Trigonal Ti5V7 from first principles

The starting structure is a guess, made by putting other elements into another crystal's structure, and relaxing or resizing it with learned potentials.

Our DFT code relaxed the cell in r2SCAN, with our DFT code's soft PAW datasets, plane waves to 500 eV, Gaussian smearing of 0.1 eV. That geometry also served for the hybrid HSE06 (our DFT code). A copy was also relaxed with PBEsol (our DFT code) and the machine-learned potential PET-OMat-S.

Computing times, on virtual CPUs of a shared AMD EPYC server
Method | k-points | One run
r2SCAN (our DFT code) | 8×8×4 | 66 s on 1 CPU
r2SCAN (VASP) | 8×8×4 | not given
PBEsol (our DFT code) | 8×8×4 | 27 s on 1 CPU
r2SCAN (our DFT code, second run) | 8×8×4 | 2 min on 1 CPU
HSE06 (our DFT code) | 8×8×4 | 1.7 min on 8 CPUs
HSE12s (our DFT code) | 8×8×4 | 2.9 min on 8 CPUs
PET-OMat-S | n/a | under 1 s on 1 CPU
One run is the wall time to compute the 12-atom cell from scratch, at fixed geometry with those k-points, plus any analysis of its bands, orbitals and charges, which differs between methods.

HSE06 tends to make a metal's bands too wide and its moments too large, so a GGA is often nearer to measurement. The density of states is a broadened average over interpolated bands, and can be 20% or more from the value at the Fermi level itself.

Property | r2SCAN | HSE06 | PBEsol | PET-OMat-S
Formation energy (eV/atom) | 0.124 | n/a | 0.095 | 0.080
Volume per atom (Å³) | 15.01 | n/a | 14.58 | 15.22
Bulk modulus (GPa) | n/a | n/a | 151 | 123
Density of states within 0.4 eV of E_F (states/eV per atom) | 1.92 | 1.52 | 1.84 | n/a
Shear modulus (GPa) | n/a | n/a | 9 | 14
Debye temperature from elasticity (K) | n/a | n/a | 173 | 223
Highest phonon at Γ (cm⁻¹) | n/a | n/a | 307 | 311

It has no band gap in r2SCAN, and the states at the Fermi level are mainly V d and Ti d. It has none in HSE06 or HSE12s either. The force field MEAM disagrees on the Debye temperature from elasticity, giving 447 K.

At 0 K, PBEsol finds it unstable, with imaginary vibration at the zone centre (down to 40i cm⁻¹). In r2SCAN it is unstable against its elements.

The crystal is trigonal, P-3m1 (No. 164), with a = 5.029 Å, c = 8.222 Å. Its sites are Ti 1a (0, 0, 0), 2d (1/3, 2/3, 0.065), 2d (1/3, 2/3, 0.438); V 1b (0, 0, 1/2), 6i (0.3466, 0.1733, 0.258).